Relaxed structures: Fm-3m CaF2(110) on P4/nmm BiOBr(001)

3 cells of CaF2(110) on 4 of BiOBr(001), with [001] along [110]; the film is strained by +2.3% and −3.5% in the plane and +1.2% along its normal. The learned potential PET-MAD placed the film on the substrate, for up to three pairs of terminations. DFT then relaxed up to 6 Å on each side of the interface, with the rest of the substrate held and the rest of the film rigid, and the same atoms of each slab alone.

The interface (24 Bi, 24 Br, 30 Ca, 60 F and 24 O atoms), relaxed in r2SCAN+rVV10:
162
Lattice="3.9257 3.9257 0 -7.8514 7.8514 0 0 0 56" pbc="T T F"
Br -1.967 3.93 6.845
Br 1.959 3.93 6.845
Br -5.892 7.856 6.845
Br -1.967 7.856 6.845
Bi -0.006 1.962 8.438
Bi -3.932 5.888 8.438
Bi -0.006 5.888 8.438
Bi -3.932 9.813 8.438
O -0.003 0.003 9.679
O 1.96 1.964 9.679
O -3.929 3.929 9.679
O -0.003 3.929 9.679
O -1.966 5.89 9.679
O 1.96 5.89 9.679
O -3.928 7.854 9.679
O -1.966 9.815 9.679
Bi -1.965 3.929 10.925
Bi 1.96 3.929 10.925
Bi -5.891 7.854 10.925
Bi -1.966 7.854 10.925
Br 0 1.963 12.465
Br -3.926 5.889 12.465
Br 0 5.889 12.465
Br -3.926 9.814 12.465
Br -1.963 3.926 15.019
Br 1.963 3.926 15.019
Br -5.889 7.851 15.019
Br -1.963 7.851 15.019
Bi 0 1.963 16.567
Bi -3.926 5.889 16.567
Bi 0 5.889 16.567
Bi -3.926 9.814 16.567
O 0 0 17.815
O -1.963 1.963 17.815
O 1.963 1.963 17.815
O -3.926 3.926 17.815
O 0 3.926 17.815
O -5.889 5.889 17.815
O -1.963 5.889 17.815
O -3.926 7.851 17.815
Bi -1.963 3.926 19.064
Bi 1.963 3.926 19.064
Bi -5.889 7.851 19.064
Bi -1.963 7.851 19.064
Br 0 1.963 20.611
Br -3.926 5.889 20.611
Br 0 5.889 20.611
Br -3.926 9.814 20.611
Br -1.963 3.926 23.165
Br 1.963 3.926 23.165
Br -5.889 7.851 23.165
Br -1.963 7.851 23.165
Bi 0.005 1.961 24.705
Bi -3.931 5.897 24.705
Bi -0.002 5.89 24.715
Bi -3.927 9.816 24.716
O 1.957 1.967 25.946
O 3.919 3.931 25.944
O -3.925 7.848 25.945
O -1.96 9.81 25.944
O -1.96 1.968 25.956
O -3.924 3.932 25.956
O -0.003 3.925 25.956
O -1.966 5.888 25.955
Bi -1.964 3.928 27.172
Bi 1.97 3.927 27.205
Bi -5.887 7.855 27.193
Bi -1.965 7.861 27.207
Br -3.934 9.806 28.721
Br 0.016 1.932 28.751
Br -3.962 5.909 28.752
Br 0.004 5.899 28.789
F 2.112 5.45 31.633
F -0.505 8.066 31.631
F -5.158 8.648 31.602
F 0.063 3.429 31.661
F -2.526 6.019 31.664
F -3.105 10.701 31.655
Ca 0.44 1.172 31.826
Ca -2.184 3.772 31.842
Ca -4.783 6.395 31.826
Ca 1.093 4.434 33.519
Ca -1.523 7.049 33.52
Ca -4.135 9.672 33.51
F 1.424 2.134 33.612
F 3.391 4.119 33.617
F -1.207 4.748 33.632
F 0.771 6.728 33.622
F -3.823 7.38 33.613
F -1.837 9.347 33.617
F 0.133 3.465 35.523
F 2.063 5.404 35.523
F -2.49 6.09 35.522
F -0.553 8.02 35.523
F -5.104 8.703 35.522
F -3.172 10.636 35.517
Ca 0.443 1.163 35.559
Ca -2.175 3.781 35.565
Ca -4.793 6.399 35.56
F 1.409 2.13 37.465
F 3.402 4.124 37.465
Ca 1.096 4.436 37.464
F -1.208 4.747 37.465
F 0.785 6.741 37.465
Ca -1.521 7.053 37.464
F -3.825 7.365 37.465
F -1.832 9.358 37.465
Ca -4.138 9.67 37.464
Ca 0.442 1.164 39.406
F 0.13 3.47 39.406
Ca -2.175 3.781 39.406
F 2.063 5.402 39.407
F -2.487 6.087 39.406
Ca -4.792 6.398 39.406
F -0.554 8.019 39.407
F -5.104 8.704 39.406
F -3.171 10.636 39.407
F 1.409 2.13 41.348
F 3.402 4.124 41.348
Ca 1.096 4.436 41.348
F -1.208 4.747 41.348
F 0.785 6.741 41.348
Ca -1.521 7.053 41.348
F -3.825 7.365 41.348
F -1.832 9.358 41.348
Ca -4.138 9.67 41.348
Ca 0.442 1.164 43.29
F 0.13 3.47 43.29
Ca -2.175 3.781 43.29
F 2.063 5.402 43.29
F -2.487 6.087 43.29
Ca -4.792 6.398 43.29
F -0.554 8.019 43.29
F -5.104 8.704 43.29
F -3.171 10.636 43.29
F 1.41 2.131 45.241
F 3.403 4.125 45.24
Ca 1.096 4.435 45.207
F -1.207 4.748 45.241
F 0.786 6.742 45.24
Ca -1.521 7.052 45.207
F -3.825 7.365 45.241
F -1.831 9.359 45.24
Ca -4.138 9.67 45.207
F 2.07 5.406 47.149
F -0.547 8.023 47.149
F -3.164 10.64 47.149
F 0.125 3.461 47.151
F -2.492 6.078 47.151
F -5.109 8.695 47.151
Ca 0.442 1.162 47.267
Ca -2.175 3.779 47.267
Ca -4.792 6.396 47.267
Ca 1.098 4.434 48.936
Ca -1.52 7.051 48.936
Ca -4.137 9.668 48.936
F 1.473 2.19 49.144
F 3.342 4.062 49.135
F -1.144 4.807 49.144
F 0.725 6.679 49.135
F -3.761 7.425 49.144
F -1.892 9.296 49.135

The strained slab of Fm-3m CaF2(110) alone (30 Ca and 60 F atoms), relaxed in r2SCAN+rVV10:
90
Lattice="3.9257 3.9257 0 -7.8514 7.8514 0 0 0 30.72" pbc="T T F"
F 0.076 3.416 6.619
F 2.122 5.461 6.617
F -2.541 6.033 6.619
F -0.495 8.079 6.617
F -5.158 8.65 6.619
F -3.112 10.696 6.617
Ca 0.444 1.167 6.806
Ca -2.173 3.784 6.806
Ca -4.79 6.401 6.806
Ca 1.097 4.438 8.486
Ca -1.52 7.055 8.486
Ca -4.137 9.672 8.486
F 1.417 2.14 8.598
F 3.396 4.119 8.597
F -1.2 4.758 8.598
F 0.779 6.736 8.597
F -3.817 7.375 8.598
F -1.838 9.353 8.597
Ca 0.443 1.168 10.538
F 0.131 3.473 10.501
Ca -2.174 3.785 10.538
F 2.063 5.406 10.501
F -2.486 6.09 10.501
Ca -4.792 6.402 10.538
F -0.554 8.023 10.501
F -5.103 8.707 10.501
F -3.171 10.64 10.501
F 1.409 2.134 12.447
F 3.402 4.128 12.447
Ca 1.096 4.439 12.447
F -1.208 4.752 12.447
F 0.785 6.745 12.447
Ca -1.521 7.057 12.447
F -3.825 7.369 12.447
F -1.832 9.362 12.447
Ca -4.138 9.674 12.447
Ca 0.442 1.168 14.389
F 0.13 3.474 14.389
Ca -2.175 3.785 14.389
F 2.063 5.406 14.389
F -2.487 6.091 14.389
Ca -4.793 6.402 14.389
F -0.554 8.023 14.389
F -5.104 8.708 14.389
F -3.171 10.64 14.389
F 1.409 2.134 16.331
F 3.402 4.128 16.331
Ca 1.096 4.439 16.331
F -1.208 4.752 16.331
F 0.785 6.745 16.331
Ca -1.521 7.057 16.331
F -3.825 7.369 16.331
F -1.832 9.362 16.331
Ca -4.138 9.674 16.331
Ca 0.442 1.168 18.273
F 0.13 3.474 18.273
Ca -2.175 3.785 18.273
F 2.063 5.406 18.273
F -2.487 6.091 18.273
Ca -4.793 6.402 18.273
F -0.554 8.023 18.273
F -5.104 8.708 18.273
F -3.171 10.64 18.273
F 1.41 2.135 20.224
F 3.403 4.129 20.223
Ca 1.096 4.439 20.19
F -1.207 4.752 20.224
F 0.786 6.746 20.223
Ca -1.521 7.056 20.19
F -3.825 7.369 20.224
F -1.831 9.363 20.223
Ca -4.138 9.674 20.19
F 0.125 3.465 22.133
F 2.07 5.41 22.131
F -2.492 6.082 22.133
F -0.547 8.027 22.131
F -5.11 8.699 22.133
F -3.164 10.645 22.131
Ca 0.442 1.166 22.25
Ca -2.175 3.783 22.25
Ca -4.793 6.4 22.25
Ca 1.098 4.438 23.919
Ca -1.52 7.055 23.919
Ca -4.137 9.672 23.919
F 1.473 2.194 24.127
F 3.342 4.066 24.118
F -1.144 4.811 24.127
F 0.725 6.683 24.118
F -3.761 7.429 24.127
F -1.892 9.3 24.118
